Relaxed structures from a DFT study of one added water molecule (whole or as two hydroxyls) in amorphous In-Ga-Zn oxide (In:Ga:Zn = 3:2:1)

They can include metastable forms and reference structures, such as a clean host or a free molecule. Learned potentials proposed many of the starting structures, and made any amorphous part.

A periodic cell (Ga24H2In36O103Zn12), relaxed in r2SCAN:
177
Lattice="13.0886 0 0 0 13.0886 0 0 0 13.0886" pbc="T T T"
O 5.009 2.84 0.041
O 8.388 9.898 0.052
O 2.819 0.687 0.17
O 3.184 10.847 0.168
O 3.77 5.354 0.34
Ga 7.615 8.252 0.34
O 10.471 0.525 0.53
In 12.639 7.358 0.516
O 3.271 8.177 0.613
O 10.87 8.456 0.918
O 0.018 1.06 1.02
In 7.086 11.463 1.027
O 11.686 5.426 1.05
O 8.075 4.782 1.229
O 0.556 9.218 1.198
Ga 8.44 2.891 1.316
O 10.255 3.188 1.267
O 5.65 0.08 1.435
Ga 1.746 1.475 1.431
Zn 4.632 6.884 1.369
O 5.593 10.09 1.407
O 11.426 11.357 1.358
In 3.722 12.279 1.579
In 4.186 3.801 1.691
In 0.677 4.723 1.746
O 2.114 3.25 1.834
Zn 11.501 1.841 1.851
O 7.841 7.602 2.091
Zn 2.156 8.417 2.222
Zn 10.122 12.532 2.252
O 5.461 5.405 2.393
O 0.801 6.702 2.418
Ga 7.213 5.881 2.479
O 8.401 11.765 2.647
In 9.82 8.168 2.733
In 12.657 10.265 2.711
O 2.631 0.584 2.768
O 7.808 2.132 2.832
In 10.587 4.594 2.755
Zn 6.05 1.268 2.986
O 12.457 3.602 3.027
Zn 4.943 9.652 3.123
O 3.99 7.959 3.176
O 11.232 0.656 3.409
O 3.752 11.191 3.397
O 4.671 2.68 3.485
O 10.423 6.405 3.646
O 1.178 9.13 3.816
O 11.034 9.531 3.756
O 0.509 11.825 3.754
Ga 12.825 0.301 4.218
O 7.329 5.472 4.26
Ga 7.689 11.938 4.346
O 6.277 10.445 4.362
O 6.059 13.014 4.401
O 9.682 3.77 4.474
In 0.64 7.089 4.452
In 3.042 1.521 4.566
O 0.877 1.745 4.629
Ga 8.577 2.305 4.637
Ga 0.053 3.404 4.715
In 5.706 4.169 4.746
In 2.136 10.839 4.735
O 3.963 5.371 4.786
O 8.826 8.218 4.757
O 1.072 4.931 4.875
Ga 3.92 7.249 4.851
O 8.701 0.408 4.978
Ga 4.869 11.703 5.173
In 9.014 6.077 5.268
O 6.901 2.595 5.395
In 7.059 8.946 5.549
O 3.244 12.77 5.598
In 10.252 9.575 5.662
O 2.317 7.343 5.777
O 5.434 7.579 5.815
O 3.913 10.184 5.843
O 8.472 10.873 5.764
Ga 2.633 4.735 5.857
O 12.332 0.155 6.048
O 12.642 7.646 6.091
Zn 6.437 0.965 6.231
O 3.055 2.93 6.151
In 10.234 0.093 6.339
O 12.357 3.236 6.374
O 10.429 5.481 6.627
O 1.027 10.537 6.553
O 9.532 2.261 6.675
O 11.09 11.116 6.713
Ga 10.663 3.685 6.948
O 5.779 4.649 6.891
O 5.893 12.336 6.919
O 7.832 6.904 6.989
Ga 6.072 6.438 7.147
In 1.218 8.586 7.194
Ga 12.81 11.666 7.216
Ga 11.477 6.864 7.302
In 0.141 1.565 7.426
O 10.293 8.31 7.442
Zn 4.691 9.702 7.512
Zn 2.868 12.385 7.503
O 6.64 9.455 7.556
O 2.517 5.069 7.682
In 7.668 11.361 7.76
O 1.014 12.808 8.053
O 9.104 12.943 8.083
O 6.537 1.751 8.193
O 3.594 0.934 8.401
In 3.116 2.941 8.382
Ga 6.203 3.609 8.376
O 11.532 1.131 8.534
Zn 0.653 4.777 8.527
O 2.922 8.501 8.489
In 8.651 1.914 8.609
O 12.304 5.968 8.64
In 8.207 8.208 8.619
O 1.028 2.914 8.735
O 3.968 11.154 8.725
O 5.399 6.944 8.761
O 12.899 8.636 8.775
O 10.566 3.718 8.878
O 7.901 3.918 9.015
In 3.343 6.456 9.01
In 11.053 9.636 8.997
O 9.019 10.17 8.979
In 5.316 0.028 9.102
O 12.083 11.439 9.075
O 4.718 3.813 9.415
H 2.533 0.601 9.6
O 6.922 11.983 9.621
Ga 9.339 4.834 9.691
O 9.377 6.662 9.668
Ga 3.213 9.864 9.841
In 10.478 12.683 9.759
O 1.499 5.794 10.141
In 11.56 2.338 10.25
In 12.99 7.197 10.266
In 0.523 12.248 10.31
O 2.07 0.529 10.478
O 9.565 1.438 10.458
O 7.413 8.618 10.531
O 1.698 10.541 10.531
O 4.006 6.209 10.948
In 5.788 7.379 10.904
O 10.822 8.941 11.017
In 7.827 10.74 11.04
O 4.886 0.789 11.088
O 4.095 8.905 11.127
O 12.144 0.505 11.184
O 2.802 3.174 11.288
Ga 9.931 7.371 11.308
O 9.802 11.564 11.368
Zn 1.19 4.179 11.453
O 6.535 5.327 11.496
Ga 3.215 1.401 11.645
O 12.396 3.626 11.594
In 4.659 4.283 11.61
O 9.566 4.531 11.587
H 5.373 11.474 11.581
O 11.552 6.484 11.695
O 0.86 8.056 11.936
O 5.842 10.761 12.032
O 12.826 11.364 12.233
Zn 9.115 0.797 12.276
In 2.545 6.754 12.321
Ga 11.248 4.766 12.458
Ga 8.029 5.167 12.481
O 7.594 12.686 12.508
O 8.674 6.959 12.57
In 1.383 10.068 12.554
In 6.157 1.141 12.709
O 7.878 2.352 12.786
In 10.672 10.232 12.784
O 0.947 5.509 12.93
Ga 4.572 9.539 12.943
O 5.86 7.87 13.028
Ga 12.123 12.932 13.022

A periodic cell (Ga24H2In36O103Zn12), relaxed in HSE06:
177
Lattice="13.0886 0 0 0 13.0886 0 0 0 13.0886" pbc="T T T"
O 5.085 2.898 0.088
O 8.342 9.913 0.073
O 2.869 0.698 0.161
O 3.103 10.842 0.18
Ga 7.601 8.255 0.341
O 3.767 5.376 0.381
O 10.558 0.468 0.501
In 12.62 7.351 0.504
O 3.267 8.187 0.625
O 10.826 8.392 0.886
O 0.077 1.141 0.956
O 11.686 5.411 1.042
In 7.065 11.474 1.056
O 8.066 4.776 1.199
O 0.515 9.197 1.2
Ga 8.436 2.903 1.317
Ga 1.809 1.508 1.414
O 10.244 3.148 1.369
Zn 4.659 6.904 1.371
O 5.494 10.198 1.385
O 5.64 0.098 1.462
O 11.293 11.159 1.499
In 3.728 12.261 1.548
In 4.232 3.841 1.72
In 0.718 4.735 1.73
Zn 11.538 1.818 1.846
O 2.162 3.273 1.85
O 7.838 7.599 2.089
Zn 2.137 8.404 2.206
Zn 10.15 12.508 2.255
O 5.503 5.443 2.412
O 0.795 6.692 2.434
Ga 7.264 5.862 2.495
O 8.376 11.811 2.642
O 2.676 0.587 2.739
In 9.826 8.148 2.71
O 7.794 2.164 2.843
In 10.631 4.58 2.775
In 12.643 10.208 2.763
Zn 6.04 1.283 3.006
O 12.51 3.639 3.009
Zn 4.918 9.644 3.087
O 3.995 7.959 3.181
O 11.293 0.623 3.37
O 3.718 11.199 3.397
O 4.692 2.707 3.504
O 10.221 6.34 3.623
O 1.2 9.11 3.819
O 11.108 9.334 3.843
O 0.511 11.776 3.783
Ga 12.853 0.272 4.22
O 7.449 5.332 4.245
O 6.264 10.484 4.292
Ga 7.689 11.953 4.347
In 3.064 1.524 4.537
O 9.88 3.544 4.519
In 0.724 7.069 4.465
O 6.059 13.04 4.458
O 0.921 1.716 4.565
Ga 8.562 2.219 4.609
Ga 0.157 3.384 4.662
O 8.751 8.296 4.75
In 5.756 4.158 4.792
O 1.162 4.91 4.84
O 4.035 5.375 4.815
In 2.123 10.792 4.772
O 8.758 0.363 4.942
Ga 3.972 7.251 4.856
Ga 4.799 11.726 5.007
In 8.916 6.269 5.339
O 6.921 2.557 5.406
In 7.002 9.046 5.548
O 3.245 12.794 5.588
O 5.536 7.539 5.742
In 10.215 9.596 5.673
Ga 2.694 4.726 5.849
O 2.376 7.365 5.776
O 3.958 10.231 5.837
O 8.439 10.883 5.767
O 12.339 0.174 6.037
O 3.112 2.921 6.121
O 12.722 7.5 6.124
Zn 6.424 0.959 6.308
O 12.357 3.233 6.265
Ga 10.569 3.656 6.343
In 10.236 0.102 6.373
O 10.378 5.475 6.543
O 0.987 10.483 6.559
O 11.077 11.161 6.649
O 9.518 2.203 6.663
O 5.825 4.665 6.918
O 5.902 12.321 7.032
O 7.819 6.913 7.083
Ga 6.048 6.471 7.18
In 1.177 8.537 7.218
Ga 12.797 11.658 7.201
Ga 11.463 6.81 7.294
In 0.066 1.577 7.425
O 10.32 8.296 7.392
Zn 4.899 10.221 7.508
Zn 2.874 12.451 7.511
O 6.685 9.501 7.556
O 2.516 5.046 7.662
In 7.732 11.395 7.8
O 0.993 12.81 8.034
O 9.095 12.982 8.106
O 6.608 1.79 8.229
In 3.126 2.932 8.323
O 3.654 0.947 8.413
Ga 6.211 3.639 8.427
O 11.499 1.102 8.525
Zn 0.623 4.746 8.485
In 8.77 2.048 8.635
O 12.261 5.921 8.648
O 1.05 2.888 8.656
In 8.203 8.231 8.66
O 2.657 8.353 8.659
O 5.33 6.937 8.775
O 12.831 8.583 8.789
O 3.835 11.151 8.78
O 10.468 3.645 8.904
In 3.304 6.395 9.039
In 11.052 9.595 9.04
O 9.055 10.157 8.964
In 5.411 0.143 9.144
O 7.866 3.978 9.105
O 12.06 11.418 9.056
O 4.684 3.801 9.417
H 2.589 0.586 9.597
O 6.884 11.925 9.641
Ga 9.37 4.867 9.682
O 9.401 6.702 9.688
Ga 3.108 9.784 9.817
In 10.465 12.67 9.75
O 1.464 5.705 10.122
In 11.51 2.366 10.224
In 0.539 12.248 10.24
In 13.027 7.149 10.25
O 2.114 0.5 10.459
O 9.58 1.395 10.487
O 7.355 8.649 10.521
O 1.635 10.534 10.556
In 5.735 7.407 10.908
O 3.967 6.201 10.976
O 12.227 0.549 11.094
O 4.926 0.863 11.098
O 4.05 8.903 11.125
O 10.783 8.983 11.07
In 7.789 10.751 11.095
Ga 9.951 7.387 11.339
O 2.806 3.171 11.368
O 9.774 11.581 11.375
Zn 1.177 4.165 11.457
O 6.492 5.368 11.528
H 5.323 11.415 11.47
Ga 3.223 1.398 11.627
O 12.377 3.61 11.596
In 4.644 4.293 11.643
O 9.562 4.58 11.609
O 11.572 6.499 11.686
O 0.856 8.042 11.933
O 5.779 10.766 12.01
Zn 9.124 0.714 12.292
O 12.782 11.417 12.289
Ga 11.259 4.787 12.437
In 2.543 6.768 12.358
Ga 8.014 5.208 12.465
O 7.556 12.661 12.53
O 8.647 6.989 12.551
In 1.308 10.079 12.563
In 6.159 1.154 12.746
O 7.917 2.275 12.82
In 10.652 10.264 12.82
O 0.95 5.518 12.93
Ga 4.517 9.566 12.917
Ga 12.21 13.077 12.896
O 5.841 7.919 13.035

A periodic cell (Ga24H2In36O103Zn12), relaxed in r2SCAN:
177
Lattice="13.0886 0 0 0 13.0886 0 0 0 13.0886" pbc="T T T"
O 2.897 0.676 0.027
O 8.287 9.952 0.006
O 5.19 2.989 0.216
O 3.022 10.843 0.15
O 10.641 0.4 0.435
O 3.712 5.388 0.414
Ga 7.599 8.273 0.35
In 12.572 7.317 0.521
O 3.197 8.145 0.59
O 0.126 1.252 0.806
O 10.748 8.326 0.817
In 7.136 11.55 1.05
O 11.611 5.34 1.057
O 8.047 4.75 1.189
O 0.467 9.17 1.184
O 5.439 10.345 1.156
Ga 1.86 1.533 1.308
O 5.657 0.133 1.427
Ga 8.372 2.858 1.377
O 10.183 3.062 1.416
Zn 4.649 6.875 1.375
In 3.752 12.256 1.542
Zn 11.589 1.828 1.76
In 4.207 3.866 1.8
In 0.658 4.716 1.769
O 10.991 10.891 1.767
O 2.143 3.276 1.866
O 7.821 7.607 2.094
Zn 2.102 8.374 2.192
Zn 10.203 12.552 2.259
O 5.488 5.455 2.438
O 0.754 6.693 2.44
Ga 7.26 5.85 2.507
O 8.39 11.959 2.603
O 2.649 0.603 2.675
In 9.859 8.159 2.718
In 10.546 4.487 2.834
In 12.645 10.169 2.798
Zn 4.993 9.623 2.948
Zn 6.019 1.305 3.023
O 7.691 2.307 2.97
O 12.463 3.564 3.005
O 4.049 7.942 3.12
O 11.383 0.642 3.275
O 3.776 11.128 3.315
O 4.629 2.691 3.575
O 10.191 6.303 3.584
O 0.577 11.749 3.736
O 1.24 9.097 3.792
O 11.296 9.087 3.965
O 6.358 10.414 4.119
Ga 12.876 0.22 4.176
O 7.412 5.317 4.264
Ga 7.748 12.035 4.343
O 6.1 12.997 4.334
In 3.031 1.521 4.539
In 0.686 7.086 4.486
O 0.869 1.688 4.701
Ga 0.103 3.399 4.662
O 9.764 3.607 4.667
O 8.796 8.276 4.742
In 2.209 10.749 4.747
Ga 8.475 2.221 4.787
O 1.145 4.901 4.795
Ga 4 7.208 4.817
O 8.899 0.381 4.885
In 5.758 4.111 4.864
O 3.995 5.31 4.856
Ga 4.926 11.672 4.959
In 8.947 6.207 5.327
O 3.282 12.726 5.442
O 6.769 2.413 5.548
In 7.008 9.022 5.474
O 2.409 7.431 5.718
O 5.573 7.473 5.709
In 10.259 9.566 5.683
O 8.515 10.907 5.714
O 4.058 10.166 5.772
Ga 2.635 4.67 5.906
O 12.306 0.027 5.967
O 12.779 7.47 6.218
O 2.843 2.842 6.255
O 12.292 3.251 6.255
In 10.248 0.128 6.45
Zn 5.98 0.996 6.629
Ga 10.509 3.671 6.567
O 10.427 5.514 6.573
O 1.07 10.449 6.554
O 9.42 2.189 6.732
O 5.95 12.107 6.766
O 11.115 11.018 6.867
O 5.808 4.631 6.978
O 7.866 6.844 7.086
In 0.175 1.605 7.164
Ga 6.091 6.442 7.183
Ga 12.879 11.63 7.165
In 1.284 8.496 7.257
Ga 11.48 6.825 7.364
Zn 3.049 12.498 7.374
O 10.308 8.296 7.453
O 6.763 9.454 7.509
Zn 4.997 10.277 7.46
O 2.342 5.208 7.626
In 7.746 11.409 7.742
O 4.208 0.953 7.849
O 1.164 12.906 7.805
O 9.135 12.947 8.197
O 11.603 1.097 8.355
O 6.61 1.759 8.436
In 3.013 2.549 8.547
Ga 6.119 3.6 8.522
Zn 0.641 4.779 8.505
In 8.276 8.237 8.617
In 8.695 2.006 8.732
O 0.89 2.873 8.721
O 12.23 5.898 8.738
O 3.845 11.193 8.699
O 10.43 3.685 8.767
O 5.387 6.924 8.79
O 2.706 8.324 8.797
O 12.871 8.606 8.783
In 11.131 9.715 8.965
O 9.082 10.219 9.008
In 3.392 6.248 9.057
O 12.324 11.492 9.077
O 7.802 3.988 9.181
O 4.482 3.897 9.378
In 5.214 0.038 9.473
O 6.756 11.784 9.579
Ga 9.333 4.878 9.665
O 9.396 6.712 9.71
In 10.688 12.717 9.732
Ga 3.139 9.839 9.793
In 0.94 12.565 9.948
O 2.526 0.838 10.02
In 11.698 2.442 9.988
O 1.497 5.722 10.214
In 13.019 7.171 10.255
O 9.775 1.433 10.485
O 7.405 8.71 10.512
O 1.767 10.766 10.598
In 5.816 7.439 10.893
O 12.507 0.595 10.959
O 5.024 1.485 11.002
O 4.016 6.339 11.033
O 10.776 9.057 11.043
In 7.985 10.779 10.954
O 4.383 9.283 11.1
H 4.896 11.028 11.14
Ga 9.955 7.454 11.346
O 9.868 11.713 11.389
O 4.652 11.934 11.43
O 12.329 3.623 11.54
Zn 1.087 4.186 11.48
O 6.489 5.382 11.531
Ga 3.226 1.54 11.551
O 2.754 3.306 11.551
O 9.532 4.556 11.586
In 4.651 4.327 11.718
O 11.551 6.517 11.705
O 0.87 8.094 11.893
H 3.792 11.78 11.891
Zn 9.158 0.599 12.234
In 2.455 6.686 12.331
O 7.423 12.539 12.328
Ga 11.211 4.78 12.425
Ga 8.018 5.223 12.469
O 8.61 7.012 12.519
In 1.182 10.124 12.526
O 12.617 11.377 12.522
Ga 12.293 0.082 12.75
In 6.126 1.181 12.724
O 7.98 2.079 12.902
In 10.697 10.303 12.869
O 0.841 5.54 12.968
Ga 4.366 9.447 12.993
O 5.813 7.938 13.062

A periodic cell (Ga24H2In36O103Zn12), relaxed in HSE06:
177
Lattice="13.0886 0 0 0 13.0886 0 0 0 13.0886" pbc="T T T"
O 2.884 0.681 0.026
O 8.272 9.954 0.002
O 5.185 2.998 0.183
O 3.007 10.841 0.167
O 10.632 0.387 0.447
O 3.71 5.394 0.399
Ga 7.586 8.283 0.356
In 12.579 7.329 0.514
O 3.193 8.145 0.594
O 0.122 1.22 0.834
O 10.756 8.324 0.828
In 7.118 11.552 1.039
O 11.63 5.368 1.065
O 8.045 4.751 1.195
O 0.462 9.162 1.188
O 5.435 10.344 1.155
Ga 1.856 1.537 1.309
O 5.638 0.131 1.403
Ga 8.394 2.868 1.367
O 10.203 3.08 1.414
Zn 4.648 6.879 1.369
In 3.738 12.265 1.539
Zn 11.574 1.804 1.766
O 2.153 3.288 1.832
In 4.222 3.871 1.773
In 0.684 4.733 1.764
O 11.02 10.896 1.752
O 7.821 7.604 2.091
Zn 2.096 8.373 2.199
Zn 10.197 12.528 2.27
O 5.499 5.458 2.403
Ga 7.266 5.844 2.52
O 0.778 6.684 2.467
O 8.372 11.929 2.592
O 2.666 0.618 2.669
In 9.852 8.136 2.713
In 10.582 4.499 2.821
In 12.639 10.16 2.809
O 7.698 2.28 2.937
Zn 6.009 1.304 3.005
O 12.493 3.612 3.018
Zn 4.979 9.644 2.953
O 4.055 7.95 3.129
O 11.386 0.627 3.288
O 3.757 11.143 3.314
O 4.638 2.71 3.551
O 10.103 6.277 3.569
O 1.227 9.104 3.796
O 0.546 11.741 3.778
O 11.251 9.099 3.945
O 6.347 10.412 4.134
Ga 12.881 0.236 4.199
O 7.397 5.307 4.278
Ga 7.721 12.012 4.327
O 6.086 12.986 4.306
In 3.053 1.525 4.53
In 0.748 7.071 4.503
O 9.771 3.55 4.598
O 0.905 1.693 4.665
Ga 8.457 2.19 4.733
Ga 0.162 3.397 4.658
In 2.199 10.75 4.748
O 1.199 4.893 4.824
Ga 4.023 7.229 4.828
O 8.78 8.274 4.761
O 8.878 0.363 4.863
In 5.755 4.097 4.886
O 4.036 5.338 4.876
Ga 4.91 11.689 4.96
In 8.907 6.229 5.341
O 3.284 12.745 5.447
O 6.776 2.402 5.526
In 7.009 9.041 5.484
O 2.433 7.486 5.718
O 5.588 7.494 5.731
In 10.25 9.56 5.678
O 8.516 10.905 5.706
O 4.043 10.195 5.774
Ga 2.694 4.663 5.921
O 12.296 0.093 5.997
O 2.979 2.853 6.229
O 12.307 3.245 6.224
O 12.797 7.448 6.205
In 10.224 0.083 6.398
Ga 10.515 3.647 6.402
O 10.413 5.484 6.53
O 1.057 10.457 6.554
Zn 6.006 0.993 6.655
O 9.47 2.176 6.717
O 5.979 12.103 6.75
O 11.115 11.055 6.781
O 5.838 4.634 6.989
O 7.868 6.841 7.118
In 0.118 1.622 7.242
Ga 6.091 6.445 7.197
Ga 12.866 11.643 7.155
Ga 11.481 6.794 7.327
In 1.264 8.511 7.253
O 10.339 8.289 7.438
Zn 3.031 12.506 7.382
O 6.778 9.464 7.508
Zn 5.006 10.295 7.451
O 2.376 5.277 7.606
In 7.763 11.406 7.737
O 1.139 12.905 7.817
O 4.236 0.915 7.889
O 9.156 12.945 8.163
O 6.654 1.771 8.418
O 11.62 1.129 8.466
In 3.066 2.52 8.54
Ga 6.136 3.595 8.531
Zn 0.679 4.793 8.476
O 1.004 2.902 8.63
In 8.277 8.242 8.625
In 8.731 2.038 8.706
O 12.252 5.903 8.705
O 3.85 11.189 8.704
O 5.37 6.934 8.793
O 2.682 8.354 8.79
O 12.88 8.61 8.802
O 10.405 3.668 8.869
In 11.137 9.687 8.987
O 9.103 10.203 8.991
In 3.372 6.31 9.054
O 12.281 11.486 9.053
O 7.794 3.995 9.214
O 4.506 3.85 9.39
In 5.221 13.075 9.496
O 6.789 11.78 9.569
Ga 9.315 4.882 9.701
O 9.387 6.717 9.725
In 10.659 12.703 9.723
Ga 3.111 9.859 9.796
O 2.486 0.841 10.031
In 0.902 12.578 9.951
In 11.593 2.424 10.11
O 1.489 5.729 10.208
In 13.018 7.158 10.248
O 9.719 1.388 10.492
O 7.379 8.722 10.495
O 1.746 10.789 10.604
In 5.805 7.443 10.895
O 12.485 0.573 10.999
O 5.01 1.416 11.012
O 4 6.349 11.021
In 7.983 10.77 10.957
O 10.764 9.053 11.053
O 4.346 9.281 11.107
H 4.842 10.951 11.144
Ga 9.953 7.449 11.355
O 9.861 11.688 11.382
O 4.658 11.875 11.417
Ga 3.214 1.535 11.547
Zn 1.094 4.197 11.481
O 2.757 3.305 11.553
O 12.329 3.624 11.582
O 9.525 4.584 11.628
O 6.473 5.405 11.55
In 4.636 4.341 11.704
O 11.556 6.522 11.701
O 0.869 8.096 11.886
H 3.798 11.784 11.879
Zn 9.14 0.568 12.246
In 2.458 6.701 12.333
O 7.409 12.53 12.329
Ga 11.214 4.8 12.444
Ga 8.002 5.249 12.486
O 8.6 7.032 12.522
In 1.178 10.122 12.528
O 12.61 11.352 12.531
In 6.127 1.19 12.722
Ga 12.287 0.051 12.78
O 7.978 2.061 12.919
In 10.696 10.294 12.873
O 0.848 5.563 12.973
Ga 4.352 9.452 13.001
O 5.807 7.953 13.051
